Relaxed point defects in SiO2 (Pm-3m)

Each is one defect in a periodic cell, named by the atoms that it adds and removes. Nearby atoms may have rearranged, and its site needn't be the most stable one. Unless it was free, the lattice is the bulk crystal's, which may come from another functional.

N in place of one O atom (NO47Si24, charge -1), loosely relaxed in r2SCAN:
72
Lattice="11.9094 0 0 0 11.9094 0 0 0 11.9094" pbc="T T T"
Si 4.393 2.202 0
Si 7.522 2.182 0.001
O 5.968 2.588 0.001
O 8.427 3.493 0
Si 2.133 4.361 -0.001
N 2.279 5.953 0
O 9.201 5.953 -0.001
Si 2.133 7.546 0.001
Si 9.728 7.476 0.001
O 3.533 8.383 0.002
O 8.426 8.413 0
Si 7.522 9.724 0.001
O 4.075 1.319 1.322
O 7.856 1.311 1.323
O 1.3 3.787 1.314
O 10.59 4.153 1.331
O 10.587 7.754 1.336
O 1.298 8.121 1.315
O 4.075 10.592 1.317
O 7.856 10.592 1.326
Si 0.068 4.38 2.151
Si 0.068 7.526 2.153
Si 4.398 11.908 2.185
Si 7.507 11.907 2.194
O 0.199 5.953 2.516
O 5.954 11.907 2.627
O 11.876 3.561 3.543
O 11.878 8.342 3.547
O 3.513 11.906 3.523
O 8.386 11.907 3.531
O 1.311 1.327 4.04
O 10.587 1.322 4.044
O 1.308 10.58 4.043
O 10.584 10.578 4.048
Si 11.903 2.206 4.384
Si 11.903 9.698 4.387
Si 2.165 11.907 4.386
Si 9.734 11.906 4.393
O 9.331 -0.001 5.956
O 11.906 2.581 5.952
O 11.907 9.324 5.956
O 2.559 11.908 5.953
Si 2.167 -0.001 7.521
Si 9.736 -0.001 7.518
Si 11.905 2.208 7.522
Si 11.905 9.7 7.525
O 1.312 1.327 7.864
O 10.589 1.326 7.864
O 1.311 10.581 7.867
O 10.588 10.582 7.865
O 3.517 0 8.382
O 8.389 0 8.381
O 11.88 3.564 8.362
O 11.879 8.345 8.365
O 5.957 -0.001 9.282
O 0.2 5.953 9.393
Si 7.509 -0.001 9.717
Si 4.399 11.907 9.722
Si 0.068 4.38 9.756
Si 0.069 7.526 9.758
O 4.076 1.315 10.589
O 7.857 1.314 10.586
O 1.298 3.786 10.594
O 10.588 4.154 10.572
O 10.591 7.753 10.577
O 1.301 8.121 10.594
O 4.077 10.587 10.585
O 7.857 10.595 10.588
O 3.533 3.523 11.906
Si 9.727 4.43 11.907
O 5.968 9.318 11.908
Si 4.394 9.704 11.908

N in place of one O atom (NO47Si24, charge +1, atomic moments summing to 1.4 μB), loosely relaxed in r2SCAN:
72
Lattice="11.9094 0 0 0 11.9094 0 0 0 11.9094" pbc="T T T"
Si 4.392 2.191 0.005
O 5.957 2.549 0.019
O 3.544 3.544 0.008
Si 2.191 4.392 0.004
O 2.549 5.957 0.02
O 9.356 5.962 0.008
O 5.962 9.355 0.007
O 4.012 1.333 1.331
O 7.909 1.327 1.311
O 1.331 4.011 1.328
O 10.58 4.021 1.311
O 1.328 7.909 1.312
O 10.585 7.907 1.306
O 4.022 10.583 1.309
O 7.907 10.584 1.307
Si 11.905 4.418 2.13
Si -0.001 7.542 2.148
Si 4.419 11.905 2.13
Si 7.542 11.908 2.148
O 5.973 0.001 2.517
O 0.001 5.972 2.515
O 11.907 3.576 3.517
O 11.908 8.368 3.524
O 3.576 11.906 3.517
O 8.369 11.908 3.524
O 10.576 1.315 4.028
O 1.316 10.576 4.03
O 10.607 10.607 4.03
N 1.282 1.282 4.162
Si 11.764 2.302 4.427
Si 11.885 9.695 4.395
Si 2.302 11.764 4.428
Si 9.696 11.885 4.394
O 9.347 0.006 5.955
O 11.878 2.62 5.98
O 0.004 9.344 5.955
O 2.622 11.882 5.98
Si 11.901 9.715 7.528
Si 9.714 11.901 7.528
Si 11.895 2.188 7.559
Si 2.188 11.897 7.558
O 1.326 1.327 7.799
O 10.584 1.316 7.868
O 1.316 10.585 7.865
O 10.584 10.584 7.865
O 3.529 0.012 8.401
O 8.364 0.002 8.37
O 0.011 3.53 8.4
O 0.003 8.366 8.372
O 5.953 0.005 9.349
O 0.005 5.954 9.349
Si 7.518 0.004 9.73
Si 0 4.398 9.75
Si 0.004 7.519 9.731
Si 4.398 -0.001 9.75
O 4.027 1.316 10.608
O 7.879 1.329 10.581
O 1.319 4.028 10.605
O 10.583 4.032 10.59
O 1.328 7.879 10.583
O 10.59 7.88 10.581
O 4.032 10.58 10.588
O 7.88 10.59 10.581
Si 7.526 2.188 11.903
O 8.359 3.551 11.903
Si 9.712 4.396 11.901
Si 2.188 7.526 11.904
Si 9.724 7.529 11.898
O 3.551 8.358 11.905
O 8.366 8.366 11.893
Si 4.396 9.711 11.9
Si 7.529 9.724 11.898

N in place of one O atom (NO47Si24, atomic moments summing to 0.7 μB), relaxed in r2SCAN:
72
Lattice="11.9094 0 0 0 11.9094 0 0 0 11.9094" pbc="T T T"
Si 4.413 2.178 -0.001
Si 7.53 2.175 0
O 5.972 2.587 0.001
O 8.427 3.494 0.001
N 2.295 5.953 0
O 9.218 5.953 0
Si 9.723 7.481 0.001
Si 2.135 7.629 0.001
O 3.546 8.386 0.001
O 8.428 8.413 0.001
Si 7.53 9.731 0
O 4.058 1.319 1.321
O 7.861 1.312 1.324
O 1.331 3.873 1.345
O 10.607 4.144 1.32
O 10.605 7.762 1.325
O 1.328 8.032 1.346
O 4.059 10.59 1.318
O 7.861 10.592 1.326
Si 4.393 -0.001 2.19
Si 0.041 4.385 2.185
Si 0.04 7.52 2.187
Si 7.509 11.907 2.194
O 0.183 5.952 2.54
O 5.951 11.908 2.602
O 11.882 3.547 3.546
O 11.883 8.357 3.549
O 3.513 11.907 3.525
O 8.372 11.907 3.538
O 1.309 1.324 4.034
O 10.58 1.32 4.037
O 1.307 10.583 4.036
O 10.578 10.582 4.041
Si 11.898 2.187 4.389
Si 11.897 9.717 4.392
Si 2.166 11.908 4.387
Si 9.722 11.907 4.392
O 9.334 0 5.955
O 11.903 2.571 5.953
O 11.904 9.334 5.956
O 2.551 11.908 5.953
Si 2.168 -0.001 7.52
Si 9.724 -0.001 7.518
Si 11.899 2.188 7.517
Si 11.899 9.719 7.519
O 1.31 1.325 7.871
O 10.58 1.323 7.871
O 1.31 10.583 7.873
O 10.58 10.585 7.871
O 3.516 -0.001 8.381
O 8.375 -0.001 8.373
O 11.884 3.549 8.359
O 11.884 8.36 8.363
O 5.953 11.908 9.307
O 0.183 5.953 9.368
Si 7.511 -0.001 9.716
Si 0.04 4.385 9.722
Si 0.041 7.521 9.724
Si 4.394 11.907 9.717
O 4.06 1.316 10.589
O 7.862 1.315 10.584
O 1.327 3.872 10.563
O 10.604 4.145 10.584
O 10.607 7.762 10.589
O 1.331 8.033 10.564
O 4.06 10.587 10.587
O 7.863 10.594 10.586
O 3.545 3.52 11.905
Si 2.134 4.277 11.908
Si 9.723 4.425 11.908
O 5.972 9.319 11.908
Si 4.413 9.728 11.908

Bi in place of one Si atom (BiO48Si23, charge +1), loosely relaxed in r2SCAN:
72
Lattice="11.9094 0 0 0 11.9094 0 0 0 11.9094" pbc="T T T"
Si 7.571 2.146 0.001
Si 4.423 2.21 0.105
O 6.005 2.521 0.099
O 8.45 3.484 0.088
Si 9.739 4.425 0.149
O 5.948 9.245 0.061
O 3.603 3.586 0.186
Si 2.289 4.494 0.214
O 9.302 5.976 0.202
O 2.685 6.049 0.338
O 1.295 8.163 1.076
O 7.948 1.183 1.249
O 10.557 8.103 1.179
O 3.971 10.548 1.219
O 7.956 10.459 1.287
O 4.033 1.291 1.385
O 1.365 4.053 1.484
O 10.608 4.07 1.482
Si 0.015 7.784 1.975
Si 4.402 11.812 2.119
Si 7.549 11.788 2.11
Si 0.034 4.611 2.207
O 0.051 6.204 2.303
O 5.976 11.771 2.436
O 0.098 8.589 3.356
O 3.607 11.702 3.519
O 8.307 11.822 3.539
O 10.527 1.183 3.721
O 0.028 4.124 3.783
O 1.073 10.959 4.045
O 10.436 10.468 4.249
O 1.913 1.543 4.291
Si 11.896 9.793 4.386
Si 9.643 11.852 4.404
Si 2.35 11.845 4.472
Bi 0.053 2.315 4.587
O 0.217 9.269 5.889
O 9.422 0.276 5.967
O 2.757 11.522 5.994
O 11.354 2.916 6.419
O 1.2 1.213 7.265
Si 11.895 9.615 7.455
Si 2.145 11.799 7.467
Si 9.694 11.8 7.53
O 10.475 10.388 7.613
Si 11.812 2.045 7.753
O 1.194 10.589 7.951
O 10.643 1.041 8.178
O 11.905 8.268 8.312
O 8.317 11.8 8.331
O 3.319 0.176 8.497
O 0.216 3.1 8.88
O 0.002 5.737 9.063
O 5.885 0.271 9.171
Si 0.025 7.28 9.576
Si 7.419 0.088 9.652
Si 4.37 0.159 9.715
Si 0.094 4.348 9.881
O 1.375 7.495 10.432
O 7.878 1.389 10.507
O 10.643 7.56 10.501
O 4.232 10.686 10.523
O 7.598 10.695 10.579
O 4.019 1.417 10.663
O 10.677 4.162 10.771
O 1.419 4.31 10.782
O 3.509 8.437 11.608
O 8.414 8.408 11.609
Si 2.215 7.533 11.809
Si 9.722 7.512 11.825
Si 4.421 9.727 11.805
Si 7.489 9.695 11.839

Bi in place of one Si atom (BiO48Si23, atomic moments summing to 0.8 μB), loosely relaxed in r2SCAN:
72
Lattice="11.9094 0 0 0 11.9094 0 0 0 11.9094" pbc="T T T"
Si 7.555 2.153 0.045
O 8.42 3.506 0.126
O 5.968 9.211 0.097
Si 4.397 2.178 0.164
O 5.98 2.514 0.168
O 3.564 3.554 0.211
Si 9.715 4.455 0.161
O 9.273 6.012 0.184
Si 2.257 4.486 0.25
O 2.68 6.043 0.339
O 1.298 8.215 0.993
O 10.555 8.153 1.139
O 3.948 10.521 1.177
O 7.959 1.174 1.271
O 8.002 10.442 1.276
O 4.001 1.258 1.441
O 1.344 4.082 1.527
O 10.597 4.147 1.483
Si 0.029 7.846 1.924
Si 4.393 11.75 2.125
Si 7.563 11.759 2.115
O 0.068 6.275 2.246
Si 0.014 4.671 2.252
O 5.978 11.72 2.354
O 0.138 8.68 3.286
O 3.678 11.533 3.546
O 8.248 11.747 3.567
O 10.387 1.273 3.762
O 11.884 4.209 3.795
O 1.119 11.007 4.075
O 10.466 10.533 4.216
O 2.119 1.557 4.265
Si 0.01 9.858 4.359
Si 9.621 11.899 4.391
Si 2.426 11.882 4.484
Bi 0.115 2.311 4.575
O 0.196 9.265 5.853
O 9.343 0.195 5.978
O 2.797 11.516 6.019
O 11.339 2.943 6.451
O 1.207 1.206 7.325
Si 11.896 9.601 7.425
Si 2.143 11.796 7.469
Si 9.689 11.778 7.525
O 10.474 10.36 7.639
Si 11.789 2.06 7.729
O 1.208 10.552 7.926
O 10.637 1.017 8.159
O 0.004 8.227 8.258
O 8.326 11.794 8.367
O 3.308 0.147 8.532
O 0.192 3.036 8.949
O 0.002 5.701 9.054
O 5.882 0.316 9.16
Si 0.042 7.252 9.535
Si 4.377 0.144 9.726
Si 7.409 0.117 9.662
Si 0.063 4.316 9.895
O 1.401 7.478 10.38
O 7.85 1.416 10.534
O 10.677 7.557 10.48
O 4.299 10.643 10.497
O 7.544 10.726 10.599
O 4.025 1.369 10.721
O 10.625 4.172 10.768
O 1.375 4.312 10.825
O 8.433 8.433 11.537
O 3.546 8.394 11.569
Si 2.224 7.521 11.77
Si 9.735 7.532 11.79
Si 4.444 9.694 11.79
Si 7.496 9.699 11.835

Bi in place of one Si atom (BiO48Si23, charge -1), loosely relaxed in r2SCAN:
72
Lattice="11.9094 0 0 0 11.9094 0 0 0 11.9094" pbc="T T T"
Si 9.599 4.54 0.004
O 5.883 2.616 0.082
O 6.068 9.181 0.082
Si 4.342 2.14 0.239
O 9.18 6.105 0.17
O 3.384 3.438 0.31
Si 2.113 4.433 0.405
O 2.608 5.985 0.43
O 7.914 1.264 1.116
O 1.265 8.231 1.051
O 10.499 8.303 1.062
O 10.532 4.066 1.222
O 8.104 10.541 1.15
O 4.173 10.554 1.268
O 4.195 1.255 1.586
O 1.24 4.072 1.722
O 11.765 6.248 1.911
Si 11.828 7.84 1.872
Si 7.756 11.854 2.054
Si 11.683 4.663 2.206
Si 4.61 11.749 2.278
O 6.21 11.732 2.515
O 8.705 0.014 3.34
O 11.835 8.485 3.331
O 11.381 4.367 3.719
O 3.901 11.51 3.687
O 1.647 0.959 4.036
O 10.696 1.584 4.074
O 10.951 10.83 4.087
O 1.658 10.217 4.22
Si 9.977 0.196 4.348
Si 0.142 9.696 4.373
Si 2.479 11.616 4.478
Bi 0.442 2.731 4.718
O 9.437 0.072 5.897
O 11.836 9.123 5.878
O 2.876 11.605 6.079
O 11.278 2.991 6.572
O 1.214 1.275 7.373
Si 11.78 9.575 7.426
Si 2.092 11.825 7.464
Si 9.663 11.762 7.482
O 10.354 10.3 7.733
Si 11.744 2.075 7.773
O 1.087 10.588 7.769
O 10.636 0.953 8.163
O 8.233 11.882 8.244
O 0.055 8.248 8.324
O 3.157 0.039 8.667
O 0.19 5.694 9.046
O 5.753 0.3 9.125
O 0.175 2.97 9.073
Si 7.317 0.181 9.551
Si 0.157 7.236 9.564
Si 4.291 0.058 9.793
Si 0.006 4.319 9.905
O 7.712 1.516 10.392
O 1.507 7.507 10.429
O 10.43 4.353 10.541
O 10.77 7.471 10.495
O 7.496 10.811 10.514
O 4.307 10.54 10.551
O 3.958 1.235 10.858
O 1.155 4.276 11.033
O 8.507 8.545 11.343
Si 9.739 7.588 11.727
Si 7.553 9.774 11.742
Si 7.452 2.247 11.825
O 3.6 8.347 11.805
O 8.274 3.627 11.868
Si 2.235 7.501 11.882
Si 4.525 9.656 11.887

Al in place of one Si atom (AlO48Si23, charge -1), relaxed in r2SCAN:
72
Lattice="11.9094 0 0 0 11.9094 0 0 0 11.9094" pbc="T T T"
Si 4.38 2.171 0.029
Si 7.533 2.171 0.028
O 5.957 2.53 0.05
O 3.548 3.542 0.028
O 8.366 3.542 0.026
Si 2.186 4.398 0.044
Si 9.728 4.397 0.049
O 5.956 9.346 0.014
O 2.567 5.971 0.054
O 9.347 5.971 0.056
O 4 1.293 1.332
O 7.915 1.292 1.329
O 1.32 4.037 1.343
O 1.329 8.012 1.252
O 10.582 8.014 1.252
O 3.998 10.561 1.308
O 7.916 10.561 1.306
O 10.585 4.036 1.354
Si 0.001 7.628 2.1
Si 0.001 4.449 2.21
Si 4.374 11.873 2.184
Si 7.541 11.873 2.183
O -0.001 6.058 2.366
O 5.958 11.877 2.473
O 0.001 8.421 3.483
O 0.006 3.772 3.617
O 3.604 11.814 3.577
O 8.313 11.814 3.576
O 1.418 1.326 3.916
O 10.496 1.328 3.911
O 1.346 10.583 4.066
O 10.57 10.586 4.069
Si 2.195 0.034 4.374
Si 9.72 0.036 4.373
Al 0.002 2.227 4.362
Si 0.002 9.755 4.38
O 0.002 9.292 5.93
O 2.555 0.037 5.964
O 9.362 0.043 5.964
O 11.906 2.433 6.066
Si 0.001 9.702 7.485
Si 2.177 11.898 7.524
Si 9.735 11.898 7.525
Si 0 2.115 7.596
O 1.332 10.548 7.843
O 10.577 10.545 7.843
O 1.322 1.258 8.021
O 10.592 1.255 8.028
O 0.001 8.347 8.344
O 3.547 11.884 8.369
O 8.363 11.884 8.368
O 0 3.471 8.46
O 5.956 0.034 9.336
O 0.001 5.924 9.313
Si 4.391 0.017 9.722
Si 7.521 0.016 9.721
Si 0.001 7.486 9.688
Si 0.003 4.372 9.762
O 1.332 7.835 10.54
O 10.58 7.835 10.541
O 4.035 1.333 10.596
O 7.877 1.333 10.593
O 1.337 4.064 10.621
O 10.584 4.064 10.63
O 4.058 10.598 10.581
O 7.854 10.598 10.58
O 3.559 8.36 11.835
O 8.352 8.359 11.834
Si 2.187 7.536 11.88
Si 9.725 7.536 11.88
Si 4.391 9.725 11.896
Si 7.522 9.725 11.895

Al in place of one Si atom (AlO48Si23, charge +1), relaxed in r2SCAN:
72
Lattice="11.9094 0 0 0 11.9094 0 0 0 11.9094" pbc="T T T"
Si 4.38 2.178 0.033
Si 7.538 2.174 0.028
O 3.565 3.558 0.038
O 8.353 3.554 0.029
Si 2.206 4.404 0.038
Si 9.711 4.4 0.05
O 5.954 9.378 0.014
O 5.959 2.497 0.06
O 2.54 5.977 0.062
O 9.379 5.974 0.067
O 1.327 8.029 1.248
O 10.582 8.033 1.248
O 3.982 1.301 1.336
O 7.937 1.296 1.329
O 1.309 4.014 1.324
O 3.987 10.568 1.305
O 7.926 10.563 1.3
O 10.584 4.01 1.351
Si -0.001 7.636 2.083
Si 0 4.462 2.178
Si 4.379 11.879 2.169
Si 7.541 11.875 2.164
O 11.906 6.059 2.33
O 5.96 11.887 2.449
O -0.001 8.404 3.487
O 0.019 3.77 3.591
O 3.611 11.827 3.573
O 8.312 11.819 3.566
O 1.387 1.287 3.971
O 10.517 1.304 3.968
O 1.334 10.591 4.042
O 10.599 10.607 4.041
Al 0.003 2.257 4.366
Si 0.006 9.728 4.373
Si 2.232 11.901 4.384
Si 9.687 11.908 4.381
O 0.002 9.323 5.929
O 2.558 0.009 5.966
O 9.359 0.012 5.963
O 11.903 2.46 6.067
Si 0 9.69 7.498
Si 2.195 11.881 7.536
Si 9.713 11.877 7.535
Si 11.906 2.13 7.614
O 10.581 10.547 7.848
O 1.324 10.552 7.85
O 1.324 1.266 7.956
O 10.583 1.26 7.963
O 0.001 8.333 8.335
O 3.55 11.896 8.376
O 8.354 11.89 8.369
O 11.905 3.47 8.473
O 0 5.922 9.339
O 5.953 0.041 9.365
Si 4.389 0.022 9.736
Si 7.519 0.018 9.732
Si 0 7.492 9.693
Si 0.006 4.376 9.777
O 1.329 7.846 10.542
O 10.579 7.845 10.541
O 4.018 1.336 10.606
O 7.894 1.332 10.6
O 1.341 4.049 10.628
O 4.039 10.606 10.588
O 7.869 10.599 10.582
O 10.599 4.046 10.655
O 8.34 8.349 11.835
O 3.566 8.356 11.838
Si 2.191 7.548 11.878
Si 9.719 7.547 11.878
Si 4.385 9.724 11.895
Si 7.524 9.72 11.891

Al in place of one Si atom (AlO48Si23, charge +3), relaxed in r2SCAN:
72
Lattice="11.9094 0 0 0 11.9094 0 0 0 11.9094" pbc="T T T"
O 3.677 3.666 0.042
Si 2.114 7.611 0.021
Si 4.495 2.293 0.109
O 6.082 2.572 0.114
Si 9.794 4.335 0.054
Si 9.618 7.427 0.097
O 9.274 5.854 0.205
O 3.354 8.583 0.153
O 1.302 4.169 1.092
O 7.631 10.568 1.132
O 8.028 1.235 1.298
O 1.147 7.857 1.285
O 4.256 10.762 1.275
O 4.095 1.463 1.447
O 10.615 3.899 1.383
O 10.43 7.887 1.425
Si 0.075 4.385 2.114
Si 7.557 11.832 2.127
Si 11.792 7.51 2.22
Si 4.49 0.111 2.255
O 11.795 5.932 2.497
O 6.051 0.161 2.647
O 0.383 3.553 3.415
O 8.488 11.555 3.384
O 11.88 8.297 3.602
O 3.619 11.867 3.582
O 10.513 1.273 3.922
O 1.482 10.393 4.084
O 1.299 1.051 4.208
O 10.776 10.605 4.184
Si 9.739 11.833 4.326
Al 0.013 2.19 4.356
Si 0.109 9.62 4.477
Si 2.302 11.745 4.47
O 9.242 0.046 5.858
O 11.678 2.714 5.979
O 0.117 9.269 6.044
O 2.671 11.72 6.042
Si 9.613 0.048 7.427
Si 11.764 2.231 7.498
Si 11.89 9.752 7.576
Si 2.134 11.898 7.554
O 1.11 1.229 7.655
O 10.618 10.733 7.717
O 10.388 1.424 7.804
O 1.322 10.564 7.991
O 8.281 11.859 8.288
O 3.38 0.251 8.501
O 11.899 3.476 8.472
O 11.682 8.488 8.508
O 0.095 6.002 9.228
O 5.861 11.883 9.291
Si 7.432 11.812 9.636
Si 0.138 4.463 9.705
Si 4.328 0.101 9.765
Si 11.851 7.52 9.753
O 1.557 4.175 10.433
O 7.773 10.438 10.424
O 7.789 1.149 10.598
O 1.266 7.923 10.59
O 3.932 10.679 10.594
O 4.149 1.378 10.732
O 10.834 4.232 10.738
O 10.569 7.645 10.721
O 8.557 3.367 11.738
O 5.834 9.23 11.707
Si 2.335 4.52 11.814
Si 7.399 9.609 11.766
Si 7.617 2.096 11.894
O 2.652 6.094 11.873
O 8.284 8.288 11.873
Si 4.341 9.805 11.892

Al in place of one Si atom (AlO48Si23, atomic moments summing to 0.9 μB), relaxed in r2SCAN:
72
Lattice="11.9094 0 0 0 11.9094 0 0 0 11.9094" pbc="T T T"
Si 4.38 2.176 0.024
Si 7.533 2.175 0.023
O 5.957 2.52 0.049
O 3.55 3.546 0.03
O 8.363 3.545 0.029
Si 2.193 4.401 0.042
Si 9.721 4.4 0.047
O 5.956 9.359 0.024
O 2.557 5.972 0.06
O 9.356 5.972 0.063
O 1.331 8.019 1.248
O 10.581 8.021 1.25
O 3.996 1.295 1.328
O 7.919 1.294 1.327
O 1.323 4.027 1.342
O 3.989 10.557 1.312
O 7.925 10.557 1.312
O 10.583 4.026 1.352
Si 0.001 7.628 2.081
Si 0.001 4.459 2.183
Si 4.381 11.874 2.166
Si 7.535 11.874 2.165
O 0 6.06 2.362
O 5.958 11.876 2.474
O 0.001 8.417 3.475
O 0.005 3.774 3.601
O 3.603 11.829 3.568
O 8.313 11.828 3.567
O 1.383 1.292 3.944
O 10.53 1.294 3.942
O 1.328 10.599 4.055
O 10.589 10.602 4.058
Si 2.227 0 4.385
Si 9.689 0.002 4.386
Al 0.002 2.264 4.369
Si 0.003 9.73 4.377
O 0.002 9.299 5.926
O 2.557 0.044 5.966
O 9.358 0.049 5.967
O 11.907 2.422 6.072
Si 0.001 9.693 7.49
Si 2.191 11.89 7.537
Si 9.721 11.889 7.539
Si 0 2.122 7.627
O 10.58 10.549 7.829
O 1.329 10.552 7.829
O 1.328 1.265 7.993
O 10.586 1.262 7.999
O 0.001 8.346 8.344
O 3.551 11.882 8.373
O 8.359 11.882 8.373
O -0.001 3.478 8.464
O 5.956 0.035 9.342
O 0.001 5.926 9.311
Si 4.395 0.017 9.733
Si 7.517 0.016 9.733
Si 0.001 7.487 9.695
Si 0.003 4.383 9.774
O 1.333 7.84 10.539
O 10.58 7.839 10.54
O 4.027 1.336 10.593
O 7.886 1.336 10.592
O 1.337 4.061 10.624
O 10.584 4.06 10.633
O 4.052 10.602 10.589
O 7.86 10.601 10.588
O 3.563 8.357 11.834
O 8.349 8.356 11.834
Si 2.191 7.538 11.876
Si 9.722 7.538 11.877
Si 4.39 9.722 11.898
Si 7.523 9.721 11.898

B in place of one Si atom (BO48Si23, charge -1), loosely relaxed in r2SCAN:
72
Lattice="11.9094 0 0 0 11.9094 0 0 0 11.9094" pbc="T T T"
Si 2.151 4.376 -0.001
Si 9.762 4.376 -0.001
Si 2.18 7.487 0.032
Si 9.733 7.487 0.032
O 3.502 8.398 0.049
O 8.411 8.397 0.049
Si 4.399 9.726 0.022
Si 7.514 9.726 0.023
O 4.168 1.327 1.293
O 7.745 1.327 1.293
O 1.302 4.047 1.323
O 10.606 4.047 1.325
O 4.117 10.6 1.349
O 7.799 10.6 1.349
O 1.316 7.751 1.368
O 10.594 7.752 1.369
Si 4.411 0.027 2.223
Si 7.503 0.027 2.223
Si 0 4.273 2.291
Si 0.001 7.412 2.258
O 5.957 0.003 2.71
O 0.001 5.864 2.697
O 3.446 0.088 3.486
O 8.467 0.089 3.486
O 0.001 3.359 3.562
O 0.001 8.36 3.55
O 1.322 10.596 4.041
O 10.589 10.595 4.043
O 1.204 1.367 4.102
O 10.71 1.366 4.101
Si 2.092 0.09 4.377
Si 9.821 0.09 4.378
B 0.002 2.155 4.396
Si 0.001 9.735 4.387
O 0.001 2.572 5.819
O 2.596 -0.001 5.926
O 9.318 0.001 5.927
O 0.002 9.325 5.958
Si 0.002 2.223 7.359
Si 2.175 0.033 7.477
Si 9.738 0.033 7.478
Si 0.002 9.748 7.513
O 1.317 1.355 7.81
O 10.598 1.354 7.812
O 1.322 10.614 7.854
O 10.591 10.613 7.855
O 0.002 3.549 8.304
O 3.511 0.001 8.379
O 8.403 0.002 8.381
O 0.002 8.42 8.417
O 0.001 5.966 9.318
O 5.957 11.877 9.306
Si 0.002 4.382 9.668
Si 0.002 7.522 9.741
Si 4.392 11.899 9.71
Si 7.522 11.899 9.711
O 4.071 1.322 10.566
O 7.841 1.322 10.566
O 1.314 4.046 10.561
O 10.602 4.045 10.564
O 1.318 7.858 10.623
O 10.598 7.86 10.625
O 4.052 10.591 10.608
O 7.861 10.591 10.609
O 5.956 2.681 11.822
Si 4.416 2.204 11.875
Si 7.497 2.204 11.875
O 3.498 3.507 11.893
O 8.415 3.507 11.893
O 2.6 5.932 11.892
O 9.314 5.933 11.888
O 5.957 9.291 11.9

B in place of one Si atom (BO48Si23, charge +1, atomic moments summing to 1.8 μB), relaxed in r2SCAN:
72
Lattice="11.9094 0 0 0 11.9094 0 0 0 11.9094" pbc="T T T"
Si 2.185 7.49 0.039
Si 9.728 7.489 0.037
Si 4.398 9.721 0.021
Si 7.515 9.72 0.02
O 3.499 8.399 0.072
O 8.412 8.397 0.074
O 4.198 1.338 1.29
O 7.716 1.338 1.291
O 1.299 4.044 1.316
O 10.603 4.045 1.326
O 4.122 10.609 1.348
O 7.792 10.61 1.344
O 1.314 7.728 1.381
O 10.596 7.726 1.38
Si 4.429 0.033 2.206
Si 7.484 0.032 2.205
Si 0 4.291 2.255
Si 0.001 7.399 2.262
O 5.957 -0.001 2.739
O 0.001 5.848 2.729
O 3.428 0.128 3.453
O 8.486 0.123 3.453
O 0.002 3.299 3.509
O 11.908 8.352 3.556
O 1.299 10.615 4.025
O 10.622 10.624 4.022
O 1.169 1.331 4.169
O 10.731 1.344 4.178
Si 2.138 0.042 4.384
Si 9.774 0.044 4.385
B 0.002 2.17 4.402
Si 0.002 9.709 4.393
O 0.001 2.611 5.806
O 2.616 11.903 5.921
O 9.298 11.9 5.922
O 0 9.349 5.96
Si 0.003 2.235 7.392
Si 2.2 0.02 7.482
Si 9.714 0.017 7.483
Si 0.002 9.745 7.526
O 1.33 1.368 7.719
O 10.587 1.364 7.716
O 1.314 10.632 7.847
O 10.596 10.628 7.85
O 0.001 3.55 8.312
O 3.516 0.013 8.38
O 8.398 0.015 8.382
O 0.004 8.424 8.423
O 0 5.971 9.33
O 5.957 11.87 9.329
Si 0.004 4.396 9.681
Si 4.392 11.894 9.722
Si 7.522 11.893 9.722
Si 0.002 7.53 9.752
O 4.055 1.318 10.569
O 7.859 1.314 10.572
O 1.312 4.037 10.566
O 10.614 4.032 10.576
O 1.312 7.865 10.639
O 10.601 7.868 10.639
O 4.032 10.592 10.613
O 7.882 10.587 10.61
O 5.957 2.691 11.784
Si 4.423 2.211 11.863
Si 7.49 2.21 11.863
O 3.495 3.503 11.907
O 8.419 3.501 11.903
Si 2.166 4.379 11.9
Si 9.748 4.378 11.901
O 2.59 5.932 11.89
O 9.325 5.931 11.884
O 5.956 9.307 11.887

B in place of one Si atom (BO48Si23, atomic moments summing to 0.9 μB), loosely relaxed in r2SCAN:
72
Lattice="11.9094 0 0 0 11.9094 0 0 0 11.9094" pbc="T T T"
Si 2.154 4.375 0.001
Si 9.759 4.375 0.001
Si 2.182 7.487 0.033
Si 9.731 7.487 0.033
Si 4.397 9.723 0.021
Si 7.517 9.723 0.022
O 3.503 8.396 0.058
O 8.41 8.395 0.058
O 4.177 1.335 1.294
O 7.737 1.334 1.294
O 1.306 4.036 1.33
O 10.603 4.035 1.332
O 4.108 10.604 1.348
O 7.807 10.604 1.349
O 1.316 7.749 1.371
O 10.594 7.75 1.373
Si 4.422 0.03 2.207
Si 7.492 0.03 2.206
Si 0.001 7.405 2.248
Si 0.001 4.283 2.274
O 5.957 -0.001 2.72
O 0 5.859 2.708
O 3.44 0.107 3.471
O 8.474 0.106 3.471
O 0 8.357 3.546
O 0.002 3.351 3.556
O 1.3 10.613 4.031
O 10.611 10.613 4.031
O 1.166 1.335 4.115
O 10.745 1.336 4.118
Si 2.126 0.053 4.38
Si 9.786 0.053 4.382
B 0.002 2.19 4.392
Si 0.001 9.711 4.39
O 0 2.561 5.815
O 2.597 0.017 5.923
O 9.315 0.018 5.925
O 0.001 9.332 5.957
Si 0.002 2.228 7.393
Si 2.189 0.027 7.487
Si 9.725 0.027 7.489
Si 0.002 9.742 7.519
O 1.326 1.364 7.768
O 10.589 1.363 7.771
O 1.319 10.622 7.84
O 10.594 10.621 7.841
O 0.002 3.554 8.307
O 3.516 0.006 8.379
O 8.398 0.006 8.381
O 0.002 8.422 8.42
O 0.001 5.968 9.321
O 5.957 11.875 9.319
Si 0.003 4.391 9.684
Si 0.002 7.523 9.75
Si 4.394 11.897 9.722
Si 7.521 11.897 9.722
O 4.059 1.319 10.569
O 7.855 1.32 10.569
O 1.312 4.037 10.567
O 10.604 4.036 10.569
O 1.318 7.863 10.627
O 10.597 7.865 10.628
O 4.039 10.591 10.61
O 7.875 10.59 10.61
O 5.957 2.68 11.804
Si 4.418 2.209 11.869
Si 7.495 2.209 11.869
O 3.496 3.506 11.899
O 8.417 3.507 11.899
O 2.589 5.931 11.895
O 9.324 5.931 11.892
O 5.957 9.308 11.899
